Relaxed surfaces of Ba3Sc2O5F2 (I4/mmm)

Miller indices refer to the conventional cell with roughly a = 4.1 Å, c = 22.5 Å. A slab's termination, or an adsorbate's site, needn't be the most stable one. Unless it was free, the lattice is the bulk crystal's, which may come from another functional.

A (001) slab (3 Ba, 2 F, 5 O and 2 Sc atoms), relaxed in r2SCAN:
12
Lattice="4.1539 0 0 0 4.1539 0 0 0 24.6675" pbc="T T F"
F 0 0 7.973
Ba 2.077 2.077 8.46
O 2.077 0 10.089
O 0 2.077 10.089
Sc 0 0 10.324
O 0 0 12.334
Ba 2.077 2.077 12.334
Sc 0 0 14.343
O 2.077 0 14.579
O 0 2.077 14.579
Ba 2.077 2.077 16.208
F 0 0 16.694

A (101) slab (18 Ba, 12 F, 30 O and 12 Sc atoms), relaxed in r2SCAN:
72
Lattice="8.3077 0 0 -2.0769 11.2666 0 0 0 28.048" pbc="T T F"
Ba 0.006 11.132 8.251
O 0.193 2.002 8.424
O 3.966 1.974 8.41
Ba 6.229 3.144 8.391
Ba 2.089 3.543 8.895
O -0.05 8.484 9.189
F 2.039 6.214 9.399
O 4.17 8.3 9.471
F 6.234 5.525 9.559
Sc 2.102 8.502 9.637
Sc 6.197 8.622 9.652
O 1.989 10.497 9.895
O 6.301 10.55 9.946
Sc 4.199 1.207 10.315
Sc -0.035 1.257 10.339
O 6.231 1.647 10.391
O 2.085 1.371 10.46
F 0.199 3.582 10.984
F 3.964 3.574 10.972
Ba -0.035 6.27 11.158
Ba 4.184 6.262 11.181
O 6.273 7.994 11.502
O 2.026 8.05 11.529
Ba 4.132 10.143 11.983
Ba 0.019 10.177 12.037
O -0.043 1.033 12.438
O 4.204 0.994 12.421
Ba 6.221 2.709 12.75
Ba 2.089 2.658 12.773
F 2.085 5.431 13.175
F 6.221 5.431 13.162
O -0.003 7.524 13.543
O 4.153 7.574 13.544
Sc 2.058 7.772 13.63
Sc 6.247 7.774 13.64
O 2.077 9.735 14.024
O 6.231 9.735 14.024
Sc -0.016 0.429 14.408
Sc 4.173 0.431 14.418
O 2.077 0.63 14.504
O 6.234 0.679 14.505
F 0.009 2.773 14.886
F 4.146 2.772 14.873
Ba 0.01 5.495 15.298
Ba 4.142 5.545 15.275
O 2.027 7.21 15.627
O 6.274 7.17 15.61
Ba 4.135 9.293 16.011
Ba 0.021 9.327 16.065
O 4.205 0.154 16.519
O 8.266 0.21 16.546
Ba 2.047 1.942 16.867
Ba 6.266 1.933 16.89
F 2.266 4.629 17.076
F 6.032 4.622 17.064
O 4.146 6.832 17.588
O 0 6.557 17.657
Sc 6.266 6.947 17.709
Sc 2.032 6.997 17.733
O 6.16 8.92 18.102
O 2.165 8.974 18.153
Sc 6.265 10.848 18.396
Sc 2.051 10.968 18.411
F -0.003 2.679 18.489
F 4.192 1.989 18.649
O -0.016 11.17 18.577
O 4.204 10.986 18.859
Ba 4.142 4.66 19.153
O 2.264 6.23 19.638
O 6.038 6.202 19.624
Ba 0.002 5.06 19.657
Ba 4.148 8.338 19.797

A (101) slab (9 Ba, 6 F, 15 O and 6 Sc atoms), relaxed in r2SCAN with the first 12 atoms held:
36
Lattice="4.1539 0 0 -2.0769 11.2666 0 0 0 27.6445" pbc="T T F"
O 0 7.529 11.983
Sc 2.077 7.769 12.028
O 2.077 9.735 12.396
Sc 0 0.434 12.765
O 2.077 0.675 12.81
F 0 2.826 13.214
Ba 0 5.533 13.721
O 2.077 7.146 14.024
Ba 0 9.352 14.438
O 0 0.292 14.852
Ba 2.077 1.905 15.154
F 2.077 4.612 15.662
O 0 8.165 7.843
Sc 2.077 8.652 8.057
O 2.077 10.498 8.553
Sc 0 1.232 8.815
O 2.077 1.465 8.778
F 0 3.553 9.476
Ba 0 6.253 9.65
O 2.077 7.818 9.864
Ba 0 10.229 10.352
O 0 1.022 10.779
Ba 2.077 2.746 11.052
F 2.077 5.436 11.584
O 0 6.734 16.108
Sc 2.077 6.938 16.139
O 2.077 8.954 16.436
Sc 2.077 10.919 16.841
O 0 11.103 16.892
F 0 1.99 17.266
Ba 0 4.769 17.988
O 2.077 6.583 18.164
Ba 0 8.527 18.285
O 2.077 10.739 18.935
F 2.077 3.52 19.147
Ba 2.077 0.972 19.177

A (103) slab (18 Ba, 12 F, 30 O and 12 Sc atoms), relaxed in r2SCAN:
72
Lattice="8.3077 0 0 -2.0769 12.7061 0 0 0 26.6604" pbc="T T F"
Ba 0.005 9.764 8.252
O 4.153 6.526 8.435
O 0 6.765 8.358
F 4.205 1.742 8.794
F -0.058 1.762 8.834
Sc 6.184 6.9 8.838
Sc 2.122 6.883 8.851
O -1.827 11.413 8.954
O 1.834 11.398 8.956
Ba 4.152 12.645 8.974
Ba -0.025 4.139 9.655
Ba 4.177 4.107 9.675
Ba 2.083 0.375 9.783
O 2.04 8.522 9.841
O 6.269 8.543 9.811
O 2.062 5.56 10.28
O 6.243 5.608 10.296
Sc 2.115 10.411 10.687
Sc 6.194 10.413 10.676
O 4.155 10.791 10.849
O 0 10.416 10.886
F 2.077 2.785 11.191
F 6.228 2.857 11.229
Ba -0.009 7.706 11.62
Ba 4.162 7.695 11.612
F 1.871 12.42 11.943
F -1.883 12.406 11.971
O 0.002 4.696 12.184
O 4.149 4.706 12.224
Sc 2.065 4.836 12.35
Sc 6.241 4.829 12.354
O 6.163 9.507 12.63
O 2.147 9.534 12.658
Ba -0.014 2.12 13.206
Ba 4.159 2.154 13.214
O 2.077 6.595 13.33
O 6.231 6.595 13.33
Ba -0.005 11.036 13.446
Ba 4.168 11.07 13.454
O 2.007 3.656 14.003
O 6.299 3.683 14.031
Sc 2.089 8.355 14.31
Sc 6.221 8.361 14.307
O 0.004 8.484 14.436
O 4.152 8.495 14.476
F 2.283 0.771 14.718
F 6.037 0.784 14.689
Ba -0.008 5.495 15.048
Ba 4.163 5.484 15.04
F 6.233 10.333 15.431
F 2.077 10.406 15.47
O -0.001 2.4 15.812
O 4.154 2.774 15.774
Sc 2.039 2.779 15.973
Sc 6.268 2.777 15.985
O 2.092 7.631 16.38
O 6.218 7.582 16.365
O 6.193 4.647 16.85
O 2.114 4.668 16.819
Ba 4.148 0.109 16.878
Ba -0.023 9.083 16.985
Ba 4.179 9.052 17.005
Ba 0.002 0.546 17.687
O 2.319 1.793 17.704
O 5.981 1.777 17.707
Sc 2.032 6.307 17.81
Sc 6.278 6.291 17.822
F 4.211 11.428 17.826
F -0.052 11.448 17.866
O 0 6.664 18.226
O 4.154 6.426 18.302
Ba 4.149 3.427 18.408

A (100) slab (15 Ba, 10 F, 25 O and 10 Sc atoms), relaxed in r2SCAN:
60
Lattice="4.1539 0 0 0 22.1469 0 0 0 24.1077" pbc="T T F"
O 2.077 2.333 7.877
Ba 0 7.313 7.893
O 2.077 8.884 7.864
O 2.077 13.263 7.864
Ba 0 14.834 7.893
O 2.077 19.814 7.877
Sc 0 1.947 8.014
Sc 0 20.2 8.014
O 0 0 8.106
Ba 0 11.073 8.126
F 0 4.869 8.432
F 0 17.278 8.432
Ba 2.077 3.954 9.93
O 0 8.901 9.944
O 2.077 11.073 9.934
O 0 13.246 9.944
Ba 2.077 18.193 9.93
Ba 2.077 0 9.976
O 0 2.229 9.966
F 2.077 6.804 10.014
Sc 2.077 9.057 9.97
Sc 2.077 13.09 9.97
F 2.077 15.343 10.014
O 0 19.918 9.966
O 0 0 12.054
Sc 0 2.002 12.054
O 2.077 2.263 12.054
F 0 4.507 12.054
Ba 0 7.169 12.054
O 2.077 8.895 12.054
Ba 0 11.073 12.054
O 2.077 13.252 12.054
Ba 0 14.978 12.054
F 0 17.64 12.054
O 2.077 19.884 12.054
Sc 0 20.145 12.054
Ba 2.077 0 14.132
O 0 2.229 14.142
F 2.077 6.804 14.094
Sc 2.077 9.057 14.138
Sc 2.077 13.09 14.138
F 2.077 15.343 14.094
O 0 19.918 14.142
Ba 2.077 3.954 14.177
O 0 8.901 14.163
O 2.077 11.073 14.174
O 0 13.246 14.163
Ba 2.077 18.193 14.177
F 0 4.869 15.676
F 0 17.278 15.676
O 0 0 16.001
Ba 0 11.073 15.981
Sc 0 1.947 16.094
Sc 0 20.2 16.094
O 2.077 2.333 16.231
Ba 0 7.313 16.215
O 2.077 8.884 16.244
O 2.077 13.263 16.244
Ba 0 14.834 16.215
O 2.077 19.814 16.231

A (211) slab (36 Ba, 24 F, 60 O and 24 Sc atoms), relaxed in r2SCAN with the first 54 atoms held:
144
Lattice="11.4564 0 0 -4.5183 18.0187 0 0 0 26.907" pbc="T T F"
O 2.546 0.638 11.415
O 0.287 9.648 11.415
Ba -0.753 4.599 11.602
Ba -3.012 13.608 11.602
O 7.404 8.56 11.79
O 5.145 17.569 11.79
Ba 6.947 3.657 11.927
Ba 4.688 12.667 11.927
F 4.286 2.99 12.157
F 2.026 11.999 12.157
O 1.04 6.964 12.34
O -1.219 15.973 12.34
Sc 1.933 2.4 12.361
Sc -0.326 11.409 12.361
O 0 1.915 12.528
O -2.259 10.925 12.528
Sc 9.523 1.43 12.695
O 8.157 5.876 12.716
Sc 7.264 10.44 12.695
O 5.898 14.885 12.716
F 7.171 0.841 12.898
F 4.912 9.85 12.898
Ba 4.509 0.173 13.129
Ba 2.25 9.183 13.129
O 1.793 4.28 13.266
O -0.466 13.289 13.266
Ba -1.506 8.241 13.453
Ba -3.765 17.25 13.453
O 8.91 3.192 13.641
O 6.651 12.201 13.641
Ba 6.194 7.299 13.778
Ba 3.935 16.308 13.778
F 3.532 6.631 14.008
F 1.273 15.641 14.008
O 2.546 1.596 14.191
Sc 1.18 6.041 14.212
O 0.287 10.605 14.191
Sc -1.079 15.051 14.212
O -0.753 5.557 14.379
O -3.012 14.566 14.379
Sc 8.77 5.072 14.546
Sc 6.511 14.081 14.546
O 9.663 0.508 14.567
O 7.404 9.517 14.567
F 6.418 4.482 14.75
F 4.159 13.491 14.75
Ba 3.756 3.815 14.98
Ba 1.497 12.824 14.98
O 1.04 7.922 15.117
O -1.219 16.931 15.117
Ba 0 2.873 15.305
Ba -2.259 11.882 15.305
O 8.157 6.833 15.492
O 5.898 15.843 15.492
F 2.42 3.378 7.53
F -0.16 11.942 7.499
Ba 6.375 5.406 8.162
Ba -3.65 15.645 8.176
Ba 3.863 14.248 8.411
O -3.059 12.752 8.496
O 7.192 2.24 8.585
O 4.661 11.832 8.636
O -0.71 3.227 8.652
O -2.356 17.742 8.74
Sc 1.032 4.122 8.759
O 0.106 8.9 8.827
Sc -1.118 13.149 8.759
F 1.442 13.697 8.916
O 5.149 16.525 8.987
Sc 8.788 3.175 9.137
O 7.083 7.529 9.094
Sc 6.518 12.244 9.132
Ba 3.778 1.835 9.211
Ba 1.522 10.778 9.23
F 4.541 4.362 9.393
O -1.371 14.985 9.479
O 0.998 5.849 9.628
Ba -2.06 9.735 9.716
Ba 7.687 0.048 9.92
Ba 0.085 0.91 9.89
O 8.112 4.884 9.892
O 6.04 13.978 9.892
Ba 5.393 8.972 10.134
O 1.718 3.174 10.366
Sc 0.425 7.721 10.376
O -0.641 12.273 10.431
F 0.514 17.421 10.394
F 2.831 8.401 10.458
Sc -1.772 16.838 10.471
O -3.75 16.269 10.727
O 8.984 2.197 10.833
Sc 8.007 6.822 10.823
O -1.533 7.326 10.791
O 6.703 11.225 10.798
Sc 5.75 15.859 10.856
F 3.451 15.069 11
Ba 3.055 5.558 11.263
F 5.657 6.289 11.29
Ba 0.735 14.593 11.259
F 5.046 1.183 15.617
Ba 7.649 1.914 15.644
Ba 5.45 10.897 15.648
F 2.734 10.422 15.907
O 0.78 0.146 16.116
Sc 2.696 0.65 16.083
O 1.719 5.275 16.074
Sc 0.435 9.631 16.051
O -0.518 14.266 16.109
O -1.521 9.222 16.18
Sc 7.957 8.652 16.436
F 3.354 17.09 16.449
O 8.986 4.297 16.541
F 5.671 8.07 16.513
O 6.826 13.217 16.476
Sc 5.76 17.77 16.531
Ba 0.792 16.518 16.773
O 2.592 2.588 17.015
Ba -0.838 6.561 17.017
Ba 3.016 7.424 16.986
O 0.145 11.512 17.015
Ba -3.212 15.756 17.191
O 9.706 1.623 17.279
O 7.556 10.506 17.428
F 6.162 3.11 17.514
Ba 6.925 5.637 17.696
Ba 4.663 14.712 17.676
Sc 1.915 4.297 17.77
Sc -0.333 13.246 17.775
O -0.898 17.962 17.813
O 1.036 8.966 17.92
F 4.743 11.793 17.991
Sc 9.671 3.35 18.147
Sc 7.303 12.342 18.148
O 6.079 16.591 18.08
O 8.541 7.749 18.167
O -0.043 4.245 18.255
O 3.511 5.232 18.322
O 1.524 13.659 18.271
O -2.212 12.739 18.411
Ba 2.322 11.242 18.496
Ba 4.328 2.066 18.745
Ba -1.622 9.845 18.731
F 8.283 4.094 19.377
F 6.345 13.548 19.408

A (314) slab (27 Ba, 18 F, 45 O and 18 Sc atoms), relaxed in r2SCAN:
108
Lattice="11.4564 0 0 1.5061 13.049 0 0 0 26.9481" pbc="T T F"
Sc 9.528 10.419 8.047
Ba 3.761 7.307 8.204
O 8.653 8.769 8.335
O 2.351 12.025 8.275
O 2.045 5.601 8.388
F 3.904 1.262 8.527
Ba 6.394 0.964 8.592
O 8.61 2.198 8.616
Ba 10.653 3.939 8.63
O 11.299 10.5 8.659
F 6.283 7.197 8.998
Sc 1.837 10.35 8.994
Sc 8.683 6.923 9.315
O 8.609 11.599 9.26
Ba 2.98 3.541 9.394
F 4.201 9.83 9.374
O 0.857 2.067 9.536
O 1.917 8.301 9.472
Ba 10.177 0.255 9.581
O 10.623 6.61 9.58
O 8.286 4.992 9.721
F 5.723 3.311 10.038
Sc 1.112 6.452 10.007
Ba 6.776 9.735 10.038
Ba 3.765 12.902 10.051
Sc 8.059 3.044 10.414
F 3.626 6.229 10.781
O 7.308 1.114 10.936
O 0.977 4.56 10.895
O 1.841 10.946 10.866
O 9.952 2.867 11.079
O 8.231 7.652 11.056
Ba 10.76 9.262 11.089
F 6.381 12.331 11.189
Ba 6.21 5.796 11.313
Sc 0.444 2.602 11.455
Sc 8.722 12.243 11.642
Ba 3.027 8.875 11.856
O 0.336 0.617 12.041
F 2.747 2.463 11.997
O 10.699 11.996 11.998
O 0.986 7.185 12.056
O 8.216 10.279 12.194
Ba 9.968 5.411 12.254
O 7.491 3.727 12.369
F 5.725 8.607 12.458
Ba 5.425 2.044 12.56
Sc 12.637 11.797 12.628
Sc 8.015 8.337 13.015
Ba 2.257 5.049 13.129
O 12.421 9.805 13.353
F 3.488 11.421 13.363
Ba 9.197 1.583 13.474
O 11.712 3.285 13.48
O 9.95 8.108 13.474
O 8.189 12.93 13.468
F 4.957 4.794 13.585
O 7.48 6.41 13.595
Ba 6.187 11.166 13.819
Sc 11.885 7.879 13.933
Sc 7.263 4.419 14.32
Ba 1.513 1.122 14.388
F 2.72 7.608 14.49
O 12.409 12.488 14.579
Ba 9.932 10.804 14.694
O 11.684 5.936 14.754
O 6.603 2.549 14.907
O 7.458 9.03 14.892
F 4.191 0.703 14.951
O 9.201 4.22 14.95
Ba 5.417 7.34 15.092
Sc 11.178 3.972 15.306
Sc 6.495 0.564 15.493
Ba 2.234 10.419 15.635
F 2.063 3.884 15.759
O 8.442 0.299 15.869
Ba 9.14 6.953 15.859
O 11.67 8.563 15.892
O 11.086 2.052 16.012
O 6.603 5.269 16.082
O 7.467 11.655 16.053
F 4.819 9.986 16.167
Sc 10.335 0.122 16.534
Ba 4.679 3.313 16.897
Ba 1.668 6.481 16.91
Sc 7.332 9.763 16.941
F 2.721 12.904 16.91
O 11.615 11.223 17.227
O 6.081 1.099 17.412
Ba 8.218 2.911 17.367
O 9.277 9.605 17.368
O 6.527 7.914 17.476
F 4.244 6.385 17.574
Sc 11.217 9.292 17.633
Ba 5.464 12.675 17.554
O 11.291 4.616 17.688
Sc 6.607 5.865 17.954
F 2.161 9.018 17.95
O 9.785 0.968 18.333
O 8.602 5.716 18.289
Ba 9.247 12.276 18.318
F 3.034 1.904 18.421
Ba 0.544 2.202 18.356
O 11.247 7.446 18.613
O 6.399 10.615 18.56
O 6.093 4.19 18.673
Ba 4.683 8.908 18.744
Sc 10.373 5.796 18.901

A (110) slab (12 Ba, 8 F, 20 O and 8 Sc atoms), relaxed in r2SCAN:
48
Lattice="5.8744 0 0 -2.9372 11.0735 0 0 0 27.5489" pbc="T T F"
O 4.134 2.157 8.271
O -1.197 8.917 8.271
Ba 2.937 0 9.291
Ba 2.988 3.959 9.345
Ba -0.051 7.114 9.345
O 0 0 9.531
Sc -0.218 1.986 9.469
F 0.001 4.333 9.468
F 2.936 6.74 9.468
Sc 3.155 9.088 9.469
O 1.588 2.263 10.638
O 1.349 8.811 10.638
O 4.5 2.274 11.029
O -1.563 8.8 11.029
Ba 0 0 12.345
O 2.937 0 12.257
Sc 2.902 1.992 12.286
Ba 0.026 3.913 12.332
F 2.93 4.424 12.323
F 0.007 6.649 12.323
Ba 2.911 7.16 12.332
Sc 0.035 9.081 12.286
O 1.38 2.212 13.681
O 1.557 8.861 13.681
O 4.317 2.212 13.868
O -1.38 8.861 13.868
Ba 2.937 0 15.204
Ba 2.963 3.913 15.217
F -0.007 4.424 15.226
F 2.945 6.649 15.226
Ba -0.026 7.16 15.217
O 0 0 15.292
Sc -0.035 1.992 15.263
Sc 2.972 9.081 15.263
O 1.563 2.274 16.52
O 1.374 8.8 16.52
O 4.525 2.263 16.911
O -1.588 8.811 16.911
O 2.937 0 18.018
Sc 2.719 1.986 18.08
F 2.938 4.333 18.08
F -0.001 6.74 18.08
Sc 0.218 9.088 18.08
Ba 0.051 3.959 18.204
Ba 2.886 7.114 18.204
Ba 0 0 18.258
O 1.197 2.157 19.278
O 1.74 8.917 19.278

A (105) slab (24 Ba, 16 F, 40 O and 16 Sc atoms), relaxed in r2SCAN:
96
Lattice="8.3077 0 0 -2.0769 15.181 0 0 0 27.9609" pbc="T T F"
O 6.231 14.329 7.676
O 2.08 14.554 7.659
Sc -0.038 14.646 8.177
Sc 4.194 14.649 8.183
Ba 4.158 2.445 8.306
Ba 2.08 11.799 8.405
Ba 6.229 11.766 8.395
O 0.018 13.018 9.239
O 4.137 13.021 9.246
O 2.326 3.844 9.358
O 5.985 3.842 9.36
F 4.142 10.218 9.447
O 2.123 0.834 9.505
O 6.186 0.834 9.515
F 0.011 10.212 9.458
Ba 0 5.071 9.749
F 2.028 6.818 10.011
F 6.279 6.829 9.992
Ba 4.158 5.295 10.584
Sc 2.04 2.467 10.801
Sc 6.268 2.473 10.813
O 2.077 11.759 10.895
O 6.232 11.77 10.879
O 4.153 2.418 10.994
O 0.001 2.786 11.058
Sc 4.156 11.842 11.126
Sc -0.002 11.856 11.124
Ba 2.077 14.83 11.128
Ba 6.23 14.829 11.119
Ba 2.053 9.005 11.28
Ba 6.255 8.998 11.294
O -0.012 10.329 12.45
O 4.166 10.302 12.43
O -0.019 13.343 12.437
O 4.174 13.331 12.448
O 2.009 1.145 12.486
O 6.301 1.155 12.506
F 2.271 4.11 12.51
F 6.027 4.123 12.491
F 4.162 7.307 12.506
F -0.011 7.355 12.544
Ba 0.014 2.435 13.672
Ba 4.147 2.413 13.652
O 2.078 8.891 13.931
Sc -0.008 14.794 13.871
Sc 4.163 14.782 13.871
O 6.228 8.875 13.984
Ba 2.07 11.894 13.98
Ba 6.237 11.891 13.981
O 2.08 14.91 13.977
O 6.23 14.894 14.03
Sc 0.008 8.991 14.09
Sc 4.144 9.002 14.09
Ba 2.063 6.168 14.289
Ba 6.238 6.191 14.309
F 2.088 1.249 15.417
F 6.222 1.297 15.455
F -0.194 4.494 15.451
F 4.358 4.481 15.469
O 4.084 7.449 15.455
O 0.068 7.459 15.475
O 0.019 10.442 15.523
O 4.134 10.454 15.513
O 0.012 13.455 15.511
O 4.142 13.483 15.531
Ba 2.053 14.787 16.667
Ba 6.255 14.78 16.681
Ba 2.077 8.956 16.842
Ba 6.23 8.955 16.833
Sc 0.002 11.929 16.837
Sc 4.152 11.943 16.835
O 2.075 5.818 16.903
O 6.232 6.186 16.967
Sc 4.117 6.131 17.148
O 2.076 12.015 17.082
O 6.231 12.026 17.066
Sc 0.037 6.137 17.16
Ba 6.226 3.309 17.377
F 0.049 1.786 17.95
F 4.106 1.775 17.968
Ba 2.077 3.533 18.211
O 4.198 7.77 18.446
O -0.046 7.77 18.456
F -0.011 13.573 18.503
F 4.166 13.566 18.514
O -0.249 4.76 18.603
O 4.4 4.761 18.601
O -0.018 10.767 18.721
O 4.17 10.764 18.715
Ba 2.079 12.019 19.566
Ba 6.228 11.986 19.556
Ba 6.227 6.159 19.655
Sc 0.038 9.139 19.784
Sc 4.114 9.136 19.778
O 6.228 9.231 20.302
O 2.077 9.455 20.285
